Relaxed structures from a DFT study of an N dangling bond (backed by three Ga) near the interface of Al2O3 on Al0.25Ga0.75N(0001)

They can include metastable forms and reference structures, such as a clean host or a free molecule. Learned potentials proposed many of the starting structures, and made any amorphous part.

A periodic cell (Al71Ga56H3N75O79, charge -1), relaxed in r2SCAN:
284
Lattice="11.4785 0 0 -0.4415 11.47 0 -0.3357 -0.4538 23.5157" pbc="T T T"
N 3.49 0.884 0.018
N 5.573 3.181 0.042
N 2.526 4.002 0.133
N 10.945 4.795 0.14
N 7.839 5.495 0.073
N 0.8 10.087 0.068
N 0.348 1.682 0.226
N 8.715 2.4 0.161
N 4.706 6.29 0.214
N 6.915 8.593 0.194
N 6.529 0.166 0.327
N 1.728 7.081 0.291
N 10.034 7.843 0.334
N 3.944 9.327 0.263
N 9.107 10.922 0.343
Al 5.159 1.46 0.731
Ga 2.095 2.156 0.69
Ga 10.53 2.943 0.727
Ga 7.353 3.714 0.691
Ga 4.309 4.456 0.774
Ga 1.216 5.248 0.817
Ga 9.57 5.992 0.82
Ga 6.536 6.763 0.785
Ga 2.553 10.63 0.761
Ga 10.971 11.417 0.78
Al 8.283 0.723 0.886
Al 3.479 7.573 0.852
Ga 0.348 8.364 0.857
Ga 8.668 9.103 0.905
Al 5.66 9.839 0.865
N 5.167 1.393 2.68
N 2.163 2.174 2.723
N 10.494 2.981 2.728
N 7.386 3.728 2.696
N 4.31 4.492 2.736
N 6.515 6.799 2.744
N 3.39 7.559 2.742
N 2.546 10.668 2.729
N 8.232 0.684 2.769
N 1.233 5.303 2.772
N 9.602 6.017 2.776
N 0.387 8.303 2.802
N 8.714 9.089 2.825
N 5.653 9.892 2.755
N 10.937 11.354 2.769
Al 6.498 0.186 3.341
Al 3.434 0.937 3.337
Ga 0.359 1.697 3.312
Ga 5.63 3.193 3.321
Ga 2.54 3.967 3.344
Ga 3.86 9.367 3.348
Ga 8.732 2.479 3.353
Ga 10.94 4.741 3.38
Ga 7.824 5.501 3.36
Ga 4.745 6.282 3.354
Al 1.674 7.042 3.378
Ga 10.062 7.808 3.383
Ga 6.945 8.579 3.407
Ga 0.796 10.118 3.395
Ga 9.163 10.892 3.39
N 6.515 0.177 5.247
N 3.404 0.892 5.263
N 0.308 1.721 5.308
N 8.775 2.475 5.324
N 5.639 3.213 5.287
N 2.54 3.979 5.308
N 7.805 5.543 5.32
N 4.791 6.314 5.317
N 1.661 7.035 5.281
N 10.03 7.838 5.341
N 3.836 9.385 5.305
N 10.923 4.708 5.352
N 6.984 8.56 5.364
N 0.824 10.123 5.352
N 9.164 10.836 5.354
Ga 11.386 -0.078 5.948
Ga 8.281 0.679 5.924
Ga 5.17 1.428 5.902
Ga 2.089 2.188 5.932
Al 10.503 2.954 5.939
Ga 7.411 3.731 5.917
Ga 4.314 4.505 5.89
Ga 1.218 5.253 5.949
Ga 9.602 6.025 5.92
Al 6.526 6.805 5.911
Ga 3.425 7.58 5.915
Ga 0.343 8.327 5.936
Al 8.73 9.086 5.931
Ga 5.628 9.867 5.914
Al 2.547 10.63 5.925
N 4.27 4.495 7.837
N 6.532 6.806 7.802
N 8.751 9.095 7.831
N 2.567 10.605 7.83
N -0.059 -0.053 7.919
N 8.283 0.704 7.89
N 5.159 1.444 7.858
N 2.057 2.226 7.924
N 10.497 2.902 7.86
N 7.438 3.699 7.877
N 1.25 5.225 7.933
N 9.615 6.011 7.868
N 3.431 7.622 7.873
N 0.346 8.313 7.89
N 5.583 9.874 7.867
Ga 5.627 3.235 8.439
Ga 4.756 6.298 8.414
Ga 6.961 8.617 8.441
Ga 6.501 0.191 8.502
Ga 3.393 0.922 8.508
Al 0.33 1.687 8.537
Al 8.749 2.447 8.461
Al 2.572 3.966 8.475
Ga 10.905 4.716 8.502
Ga 7.839 5.522 8.468
Ga 1.677 7.052 8.506
Ga 10.056 7.791 8.506
Al 3.855 9.377 8.472
Ga 0.805 10.095 8.532
Ga 9.194 10.883 8.496
N 8.777 2.465 10.35
N 4.767 6.278 10.336
N 5.604 3.269 10.379
N 2.655 3.978 10.39
N 7.812 5.535 10.421
N 6.937 8.697 10.378
N 3.856 9.414 10.371
N 9.214 10.881 10.447
N 6.46 0.204 10.467
N 3.367 0.888 10.483
N 0.303 1.68 10.493
N 10.876 4.694 10.479
N 1.694 7.029 10.483
N 10.062 7.757 10.456
N 0.85 10.044 10.502
Ga 7.406 3.712 10.917
Ga 1.236 5.199 10.885
Ga 5.123 1.513 11.03
Al 10.459 2.928 11.044
Al 4.383 4.561 10.985
Ga 6.503 6.863 10.96
Ga 3.495 7.597 10.974
Ga 8.747 9.105 11.001
Al 5.595 9.907 10.992
Ga 8.28 0.682 11.063
Ga 2.084 2.228 11.064
Ga 0.34 8.256 11.144
Al 2.553 10.598 11.112
Ga -0.061 -0.186 11.183
Ga 9.541 6.007 11.174
H 8.31 0.684 12.598
O 4.746 4.764 12.746
O 1.173 4.991 12.716
O 6.601 7.338 12.727
O 5.339 9.907 12.734
O 7.338 3.362 12.752
O 3.878 7.479 12.778
O 9.068 8.956 12.823
O 4.734 2.023 12.852
O 10.41 2.973 12.871
O 2.592 10.779 12.909
O 1.873 2.425 12.986
O 9.007 6.102 13.009
O 0.237 7.872 13.047
O -0.245 10.72 12.987
Al 5.693 3.386 13.627
Al 8.161 7.64 13.558
Al 8.764 2.846 13.746
Al 0.516 3.569 13.669
Al 5.326 8.291 13.7
Al 3.995 6.031 13.8
Al 0.842 6.37 13.783
Al 4.168 10.736 13.838
Al 3.317 2.171 13.99
Al 10.575 9.184 13.951
Al 1.142 11.152 14.184
O 8.69 1.277 14.62
O -0.358 5.335 14.586
O 2.412 6.17 14.649
O 5.551 0.401 14.821
O 4.146 3.547 14.84
Al 9.34 5.699 14.801
O 6.969 8.56 14.753
O 5.106 6.772 14.918
O 4.249 9.305 14.87
O 3.104 0.688 14.993
O 0.444 0.803 15.049
O 9.611 7.601 14.981
O 6.685 2.91 15.088
O 9.027 3.947 15.051
O 0.751 9.647 15.118
O 9.477 10.193 15.116
Al 10.173 0.446 15.254
Al 7.049 1.085 15.443
O 0.881 3.352 15.397
O 7.524 5.848 15.517
Al 8.006 9.543 15.846
Al 6.515 7.232 16.013
Al 7.499 4.136 16.182
Al -0.104 4.742 16.329
Al 4.518 0.757 16.364
Al 2.363 6.359 16.419
O 7.268 11.008 16.412
Al 0.564 1.926 16.552
Al 4.351 3.871 16.586
Al 4.035 9.034 16.564
O 2.521 8.107 16.724
O 10.315 1.288 16.77
O 9.752 5.693 16.799
Al 0.993 9.115 16.773
O 0.739 6.161 16.852
Al 9.656 7.475 16.911
O 6.158 1.34 17.045
O 7.989 8.16 16.971
O 3.822 2.274 17.128
O 5.933 4.427 17.228
O 5.315 7.947 17.223
O 3.27 5.122 17.282
O 10.806 8.79 17.294
O 3.96 10.664 17.3
O -0.195 3.408 17.539
O 8.494 3.707 17.66
Al 7.17 0.289 17.942
Al 9.621 2.39 17.948
O 1.519 1.305 17.973
O 1.567 9.803 18.358
O 8.497 1.115 18.64
Al 9.076 5.254 18.551
Al 3.276 2.239 18.815
O 9.717 7.127 18.848
Al 5.066 7.586 18.949
Al 10.274 9.217 18.976
Al 1.525 -0.087 19.102
Al 5.888 4.551 19.058
O 5.904 10.712 19.099
O 2.104 3.592 19.184
O 8.673 10.019 19.184
Al 4.086 10.575 19.23
O -0.636 10.93 19.182
Al 0.274 3.389 19.34
Al 2.922 5.219 19.253
O 4.645 5.922 19.296
O 3.738 8.734 19.257
O 10.643 4.863 19.446
O 1.683 6.561 19.352
O 3.41 0.533 19.46
O 10.563 2.075 19.477
O 4.786 3.196 19.526
Al 1.939 8.367 19.533
Al 9.849 0.406 19.575
O 7.527 5.128 19.569
Al -0.192 6.575 19.694
Al 7.112 9.609 19.737
O 6.492 8.017 19.809
O 0.113 8.425 19.947
O 1.608 -0.376 20.992
O 6.714 2.017 21.217
O 0.55 3.591 21.198
O 3.044 5.03 21.174
O 3.979 10.526 21.194
O 9.242 0.519 21.27
O 3.394 2.206 21.425
Al 5.217 2.855 21.43
O 5.787 4.685 21.419
O 2.043 8.571 21.351
O 8.935 3.772 21.475
Al 7.588 5.044 21.519
O 10.794 6.28 21.453
O 7.242 9.669 21.505
Al 3.168 0.376 21.569
O 8.01 6.842 21.608
O 4.814 7.556 21.598
O 10.015 9.198 21.618
Al 0.47 9.526 21.645
Al 8.333 2.036 21.785
Al 2.223 3.552 21.777
Al 10.589 4.459 21.764
Al 6.619 7.992 21.765
Al 4.459 5.81 21.864
Al 3.661 8.92 21.915
Al 9.62 7.461 22.024
Al 8.752 10.408 22.045
H 6.224 -0.305 22.817
H 1.357 6.647 22.786

A periodic cell (Al71Ga56H3N75O79, net moment 1 μB), relaxed in r2SCAN:
284
Lattice="11.4785 0 0 -0.4415 11.47 0 -0.3357 -0.4538 23.5157" pbc="T T T"
N 3.492 0.885 0.014
N 5.573 3.179 0.04
N 8.714 2.401 0.149
N 2.528 4.003 0.12
N 10.942 4.801 0.112
N 7.838 5.497 0.068
N 0.798 10.088 0.061
N 4.707 6.292 0.204
N 6.915 8.594 0.186
N 6.534 0.164 0.316
N 1.731 7.079 0.277
N 10.035 7.846 0.327
N 3.943 9.329 0.255
N 9.108 10.92 0.33
N 0.353 1.688 0.398
Al 5.174 1.458 0.726
Ga 2.198 2.184 0.718
Ga 10.454 3.023 0.746
Ga 7.341 3.722 0.686
Ga 4.32 4.466 0.767
Ga 1.215 5.252 0.804
Ga 9.563 6.004 0.81
Ga 6.534 6.764 0.781
Al 3.481 7.574 0.845
Ga 2.56 10.624 0.76
Ga 10.948 11.318 0.81
Al 8.281 0.72 0.881
Ga 0.351 8.349 0.851
Ga 8.659 9.091 0.9
Al 5.66 9.837 0.86
N 5.167 1.392 2.672
N 2.155 2.171 2.709
N 10.503 2.975 2.713
N 7.39 3.726 2.688
N 4.309 4.491 2.728
N 6.516 6.798 2.737
N 3.391 7.559 2.733
N 5.654 9.892 2.748
N 2.546 10.668 2.722
N 8.234 0.683 2.76
N 1.233 5.303 2.758
N 9.605 6.015 2.765
N 0.388 8.304 2.793
N 8.717 9.089 2.817
N 10.94 11.361 2.763
Al 6.497 0.183 3.341
Al 3.441 0.929 3.339
Ga 0.359 1.697 3.347
Ga 5.631 3.193 3.32
Ga 2.543 3.979 3.345
Ga 3.864 9.363 3.348
Ga 8.723 2.474 3.357
Ga 10.944 4.751 3.382
Ga 7.825 5.502 3.358
Ga 4.746 6.283 3.353
Al 1.677 7.044 3.376
Ga 10.062 7.807 3.383
Ga 6.944 8.578 3.406
Ga 0.806 10.11 3.4
Ga 9.152 10.889 3.397
N 6.517 0.178 5.242
N 3.402 0.894 5.256
N 0.309 1.721 5.31
N 8.779 2.475 5.316
N 5.641 3.213 5.28
N 2.54 3.976 5.299
N 10.924 4.705 5.343
N 7.807 5.543 5.313
N 4.791 6.314 5.311
N 1.661 7.034 5.274
N 10.031 7.837 5.335
N 3.836 9.386 5.3
N 0.823 10.124 5.346
N 9.166 10.837 5.349
N 6.985 8.56 5.358
Ga 8.281 0.679 5.928
Ga 5.173 1.429 5.903
Ga 2.094 2.19 5.943
Al 10.502 2.956 5.947
Ga 7.411 3.732 5.918
Ga 4.317 4.505 5.891
Ga 9.602 6.025 5.921
Al 6.526 6.805 5.91
Ga 3.425 7.58 5.916
Ga 0.343 8.324 5.938
Al 8.73 9.084 5.933
Ga 5.629 9.867 5.916
Al 2.548 10.63 5.927
Ga 11.386 -0.083 5.96
Ga 1.219 5.254 5.952
N 4.27 4.495 7.832
N 6.533 6.806 7.798
N 8.752 9.096 7.829
N 2.567 10.606 7.827
N -0.059 -0.052 7.92
N 8.284 0.705 7.887
N 5.16 1.444 7.854
N 2.057 2.227 7.923
N 10.498 2.903 7.859
N 7.439 3.698 7.872
N 1.251 5.224 7.928
N 9.617 6.011 7.864
N 3.432 7.623 7.869
N 0.347 8.314 7.887
N 5.584 9.874 7.864
Ga 5.628 3.235 8.441
Ga 4.758 6.298 8.415
Ga 6.961 8.617 8.442
Ga 6.501 0.191 8.504
Ga 3.395 0.921 8.512
Al 0.33 1.688 8.543
Al 8.749 2.447 8.465
Al 2.573 3.968 8.479
Ga 10.906 4.718 8.506
Ga 7.839 5.522 8.469
Ga 1.678 7.052 8.508
Ga 10.057 7.792 8.508
Al 3.855 9.377 8.473
Ga 0.807 10.094 8.537
Ga 9.194 10.883 8.502
N 8.778 2.465 10.35
N 4.768 6.279 10.334
N 5.605 3.27 10.378
N 2.655 3.979 10.39
N 7.813 5.535 10.419
N 6.938 8.697 10.377
N 3.855 9.414 10.37
N 9.214 10.883 10.448
N 6.461 0.204 10.466
N 3.368 0.889 10.483
N 0.304 1.681 10.494
N 10.877 4.695 10.479
N 1.694 7.029 10.482
N 10.062 7.758 10.455
N 0.85 10.045 10.503
Ga 7.407 3.714 10.919
Ga 1.236 5.2 10.89
Ga 5.124 1.514 11.031
Al 10.46 2.929 11.047
Al 4.384 4.562 10.986
Ga 6.503 6.863 10.961
Ga 3.495 7.597 10.976
Ga 8.747 9.106 11.003
Al 5.596 9.907 10.992
Ga 8.28 0.683 11.067
Ga 2.085 2.229 11.067
Ga 0.34 8.256 11.145
Al 2.553 10.598 11.114
Ga -0.06 -0.184 11.186
Ga 9.541 6.008 11.175
H 8.311 0.687 12.601
O 4.747 4.765 12.746
O 1.169 4.992 12.72
O 6.601 7.338 12.728
O 5.34 9.904 12.732
O 7.341 3.365 12.753
O 3.875 7.476 12.779
O 9.069 8.958 12.825
O 4.737 2.024 12.852
O 10.411 2.976 12.873
O 2.593 10.783 12.91
O 1.873 2.425 12.989
O 9.007 6.104 13.008
O 0.236 7.876 13.048
O -0.244 10.727 12.991
Al 5.695 3.389 13.626
Al 8.16 7.642 13.558
Al 8.766 2.849 13.75
Al 0.517 3.567 13.671
Al 5.324 8.288 13.698
Al 3.992 6.029 13.803
Al 0.841 6.374 13.784
Al 4.171 10.734 13.834
Al 10.576 9.19 13.95
Al 3.321 2.171 13.988
Al 1.144 11.157 14.187
O 8.693 1.279 14.624
O -0.359 5.348 14.596
O 2.409 6.171 14.655
O 5.551 0.398 14.819
O 4.145 3.549 14.839
Al 9.339 5.7 14.796
O 6.968 8.559 14.756
O 5.105 6.77 14.92
O 4.246 9.303 14.867
O 3.103 0.693 14.996
O 9.606 7.599 14.986
O 0.444 0.803 15.06
O 6.687 2.912 15.088
O 9.032 3.949 15.056
O 0.754 9.65 15.121
O 9.478 10.192 15.12
Al 10.172 0.446 15.26
Al 7.049 1.086 15.44
O 0.869 3.355 15.403
O 7.527 5.849 15.522
Al 8.005 9.544 15.846
Al 6.513 7.232 16.012
Al 7.501 4.137 16.182
Al -0.11 4.743 16.332
Al 4.516 0.757 16.356
Al 2.358 6.356 16.424
O 7.27 11.011 16.415
Al 0.559 1.93 16.555
Al 4.351 3.871 16.583
Al 4.033 9.032 16.558
O 2.518 8.104 16.735
O 10.314 1.284 16.781
O 9.75 5.692 16.817
Al 0.993 9.118 16.774
O 0.74 6.149 16.876
Al 9.653 7.474 16.907
O 6.153 1.343 17.042
O 7.99 8.167 16.981
O 3.818 2.274 17.126
O 5.931 4.428 17.226
O 5.314 7.948 17.223
O 3.268 5.119 17.291
O 10.809 8.783 17.298
O 3.955 10.664 17.298
O -0.203 3.413 17.551
O 8.488 3.704 17.668
Al 7.164 0.293 17.938
O 1.518 1.324 17.992
Al 9.612 2.387 17.952
O 1.57 9.81 18.362
Al 9.076 5.251 18.556
O 8.488 1.111 18.655
Al 3.263 2.236 18.805
O 9.724 7.122 18.862
Al 5.066 7.583 18.944
Al 5.887 4.548 19.049
Al 10.274 9.212 18.973
Al 1.52 -0.083 19.103
O 5.9 10.709 19.093
O 2.103 3.593 19.207
Al 2.922 5.223 19.244
O 8.678 10.021 19.207
Al 4.084 10.573 19.217
O -0.635 10.927 19.18
Al 0.275 3.369 19.338
O 4.646 5.92 19.305
O 3.741 8.733 19.264
O 1.683 6.564 19.358
O 3.402 0.531 19.471
O 10.556 2.067 19.482
O 4.785 3.192 19.525
O 10.637 4.847 19.494
Al 1.944 8.369 19.526
Al 9.848 0.398 19.57
O 7.523 5.127 19.572
Al -0.185 6.578 19.693
Al 7.106 9.604 19.725
O 6.494 8.011 19.806
O 0.117 8.433 19.951
O 1.588 -0.354 21.012
O 6.705 1.992 21.218
O 0.542 3.541 21.215
O 3.037 5.039 21.174
O 3.982 10.53 21.194
O 9.277 0.525 21.289
O 2.043 8.582 21.348
O 3.398 2.205 21.429
Al 5.217 2.851 21.411
O 5.785 4.676 21.421
Al 3.177 0.377 21.546
O 8.924 3.767 21.471
Al 7.582 5.046 21.51
O 10.812 6.291 21.458
O 7.229 9.674 21.497
O 8.012 6.841 21.605
O 4.816 7.557 21.597
O 10.015 9.197 21.621
Al 0.468 9.519 21.625
Al 10.583 4.466 21.709
Al 8.326 2.036 21.765
Al 2.23 3.554 21.752
Al 6.617 7.991 21.754
Al 4.461 5.811 21.851
Al 3.664 8.921 21.904
Al 9.621 7.46 22.014
Al 8.742 10.396 22.026
H 6.226 -0.309 22.805
H 1.361 6.648 22.771

A periodic cell (Al71Ga56H3N75O79, charge +1), relaxed in r2SCAN:
284
Lattice="11.4785 0 0 -0.4415 11.47 0 -0.3357 -0.4538 23.5157" pbc="T T T"
N 3.492 0.889 0.024
N 5.581 3.18 0.063
N 2.533 4.004 0.128
N 10.948 4.801 0.12
N 7.843 5.499 0.082
N 0.803 10.095 0.072
N 8.72 2.405 0.162
N 4.711 6.294 0.21
N 6.921 8.596 0.193
N 6.537 0.167 0.321
N 1.734 7.085 0.281
N 10.04 7.848 0.334
N 3.947 9.333 0.259
N 9.115 10.924 0.34
N 0.357 1.693 0.419
Al 5.176 1.459 0.732
Ga 2.179 2.181 0.709
Ga 10.481 3.007 0.728
Ga 7.347 3.725 0.689
Ga 4.323 4.469 0.769
Ga 1.221 5.257 0.801
Ga 9.57 6.006 0.811
Ga 6.538 6.767 0.783
Al 3.486 7.578 0.846
Ga 2.566 10.626 0.761
Ga 10.958 11.347 0.805
Al 8.283 0.721 0.883
Ga 0.354 8.356 0.853
Ga 8.665 9.095 0.902
Al 5.664 9.839 0.861
N 5.173 1.393 2.68
N 2.16 2.175 2.73
N 10.51 2.97 2.735
N 7.394 3.729 2.699
N 4.316 4.494 2.734
N 6.522 6.8 2.743
N 3.397 7.561 2.736
N 2.552 10.668 2.728
N 8.238 0.683 2.767
N 1.239 5.307 2.76
N 9.61 6.017 2.771
N 0.393 8.305 2.797
N 8.721 9.09 2.823
N 5.659 9.893 2.751
N 10.944 11.361 2.782
Al 6.499 0.182 3.343
Al 3.451 0.926 3.341
Ga 5.632 3.193 3.321
Ga 2.55 3.987 3.345
Ga 3.87 9.363 3.349
Ga 0.371 1.693 3.35
Ga 8.719 2.473 3.354
Ga 10.953 4.762 3.378
Ga 7.83 5.506 3.359
Ga 4.751 6.288 3.353
Al 1.684 7.048 3.375
Ga 10.069 7.811 3.383
Ga 6.948 8.58 3.406
Ga 0.814 10.107 3.399
Ga 9.153 10.887 3.395
N 6.524 0.178 5.245
N 3.409 0.896 5.26
N 0.316 1.719 5.319
N 8.786 2.477 5.319
N 5.649 3.214 5.284
N 2.548 3.976 5.301
N 10.93 4.706 5.342
N 7.814 5.545 5.316
N 4.797 6.315 5.312
N 1.667 7.035 5.275
N 10.037 7.837 5.337
N 3.842 9.386 5.302
N 0.828 10.125 5.35
N 6.991 8.562 5.36
N 9.174 10.838 5.352
Ga 8.286 0.677 5.925
Ga 5.18 1.429 5.904
Ga 2.104 2.19 5.949
Al 10.51 2.958 5.948
Ga 7.416 3.737 5.919
Ga 4.326 4.509 5.891
Ga 9.606 6.028 5.921
Al 6.531 6.807 5.91
Ga 3.432 7.581 5.917
Ga 0.35 8.324 5.939
Al 8.735 9.082 5.931
Ga 5.634 9.866 5.916
Al 2.557 10.63 5.928
Ga -0.086 -0.084 5.963
Ga 1.228 5.257 5.953
N 4.278 4.495 7.832
N 6.542 6.806 7.798
N 8.761 9.097 7.83
N 2.574 10.607 7.828
N -0.051 -0.052 7.923
N 8.295 0.704 7.886
N 5.168 1.444 7.856
N 2.066 2.227 7.924
N 10.506 2.904 7.861
N 7.449 3.698 7.873
N 1.259 5.224 7.926
N 9.627 6.011 7.864
N 3.44 7.622 7.869
N 0.356 8.315 7.888
N 5.593 9.875 7.865
Ga 5.634 3.236 8.442
Ga 4.765 6.3 8.417
Ga 6.968 8.616 8.444
Ga 6.508 0.19 8.5
Ga 3.402 0.921 8.517
Al 0.341 1.689 8.548
Al 8.759 2.448 8.465
Al 2.581 3.969 8.482
Ga 10.917 4.72 8.512
Ga 7.848 5.524 8.472
Ga 1.688 7.053 8.51
Ga 10.067 7.793 8.51
Al 3.862 9.377 8.475
Ga 0.817 10.094 8.542
Ga 9.203 10.882 8.501
N 4.779 6.28 10.334
N 8.787 2.461 10.353
N 5.615 3.272 10.375
N 2.664 3.98 10.39
N 7.824 5.535 10.419
N 6.949 8.697 10.377
N 3.865 9.415 10.369
N 9.226 10.882 10.45
N 6.473 0.208 10.466
N 3.377 0.891 10.484
N 0.314 1.681 10.495
N 10.887 4.695 10.479
N 1.704 7.03 10.48
N 10.072 7.757 10.455
N 0.86 10.045 10.505
Ga 7.415 3.715 10.921
Ga 1.248 5.201 10.895
Ga 5.131 1.517 11.036
Al 4.394 4.564 10.99
Ga 6.513 6.861 10.965
Ga 3.506 7.599 10.979
Ga 8.757 9.103 11.007
Al 5.604 9.905 10.995
Ga 8.289 0.681 11.057
Ga 2.095 2.231 11.074
Al 10.472 2.93 11.053
Al 2.564 10.599 11.118
Ga -0.046 -0.182 11.194
Ga 9.552 6.007 11.183
Ga 0.351 8.256 11.152
H 8.332 0.649 12.6
O 7.351 3.359 12.749
O 4.762 4.769 12.746
O 1.181 4.997 12.722
O 6.615 7.345 12.726
O 5.35 9.908 12.732
O 4.745 2.028 12.849
O 3.888 7.478 12.779
O 9.083 8.958 12.824
O 10.419 2.981 12.874
O 2.602 10.783 12.91
O 1.88 2.429 12.99
O 9.017 6.103 13.01
O 0.248 7.876 13.047
O -0.234 10.73 12.993
Al 5.704 3.39 13.63
Al 8.173 7.643 13.565
Al 0.525 3.575 13.678
Al 5.336 8.293 13.703
Al 8.775 2.859 13.755
Al 4.004 6.031 13.805
Al 0.854 6.377 13.79
Al 4.179 10.737 13.837
Al 3.328 2.173 13.991
Al 10.59 9.19 13.958
Al 1.156 11.158 14.193
O 8.701 1.272 14.597
O -0.347 5.345 14.595
O 2.422 6.173 14.658
O 5.56 0.404 14.817
O 4.157 3.551 14.838
Al 9.352 5.702 14.804
O 6.98 8.563 14.757
O 5.119 6.774 14.919
O 4.257 9.306 14.869
O 3.112 0.692 14.995
O 9.619 7.6 14.985
O 0.454 0.802 15.066
O 6.706 2.914 15.084
O 9.045 3.949 15.064
O 0.759 9.648 15.121
O 9.487 10.194 15.118
Al 10.181 0.447 15.256
Al 7.059 1.088 15.438
O 0.881 3.357 15.408
O 7.539 5.853 15.52
Al 8.014 9.549 15.849
Al 6.524 7.235 16.016
Al 7.51 4.142 16.184
Al -0.098 4.746 16.337
Al 4.527 0.76 16.357
Al 2.368 6.362 16.427
O 7.284 11.02 16.415
Al 0.563 1.935 16.557
Al 4.354 3.875 16.582
Al 4.043 9.037 16.561
O 2.529 8.11 16.739
O 10.31 1.298 16.772
O 9.761 5.695 16.817
Al 1.001 9.118 16.776
O 0.748 6.159 16.873
Al 9.662 7.477 16.911
O 6.162 1.348 17.04
O 7.999 8.171 16.982
O 3.824 2.277 17.122
O 5.936 4.434 17.22
O 5.322 7.951 17.226
O 3.273 5.121 17.296
O 10.815 8.787 17.301
O 3.963 10.669 17.302
O -0.195 3.418 17.557
O 8.492 3.712 17.673
Al 7.17 0.298 17.94
O 1.526 1.331 17.997
Al 9.616 2.394 17.956
O 1.575 9.813 18.366
Al 9.083 5.257 18.559
O 8.492 1.118 18.661
Al 3.256 2.233 18.793
O 9.728 7.12 18.865
Al 5.072 7.588 18.948
Al 5.892 4.553 19.038
Al 10.281 9.221 18.973
Al 1.526 -0.08 19.106
O 5.906 10.716 19.098
O 2.11 3.596 19.216
Al 2.926 5.228 19.247
O 8.685 10.026 19.218
Al 4.09 10.578 19.22
O -0.63 10.935 19.18
Al 0.281 3.372 19.343
O 4.652 5.923 19.311
O 3.747 8.737 19.274
O 1.686 6.568 19.363
O 3.407 0.537 19.477
O 10.56 2.072 19.486
O 4.796 3.193 19.524
O 10.64 4.848 19.508
Al 1.947 8.373 19.53
Al 9.852 0.403 19.576
O 7.525 5.129 19.576
Al -0.181 6.583 19.699
Al 7.111 9.611 19.732
O 6.498 8.017 19.814
O 0.118 8.439 19.957
O 1.594 -0.351 21.016
O 6.704 1.991 21.243
O 0.548 3.545 21.222
O 3.041 5.041 21.18
O 3.987 10.536 21.201
O 9.277 0.53 21.296
O 3.411 2.21 21.443
Al 5.215 2.859 21.391
O 5.789 4.675 21.436
O 2.045 8.585 21.356
Al 3.181 0.381 21.547
O 8.925 3.77 21.479
Al 7.583 5.049 21.504
O 10.816 6.295 21.467
O 7.235 9.677 21.507
O 8.014 6.841 21.614
O 4.821 7.56 21.607
O 10.021 9.201 21.634
Al 0.471 9.525 21.628
Al 10.587 4.47 21.704
Al 8.335 2.039 21.77
Al 2.235 3.556 21.755
Al 6.621 7.995 21.756
Al 4.465 5.815 21.853
Al 3.668 8.925 21.903
Al 9.625 7.464 22.018
Al 8.748 10.401 22.032
H 6.23 -0.304 22.811
H 1.362 6.654 22.776
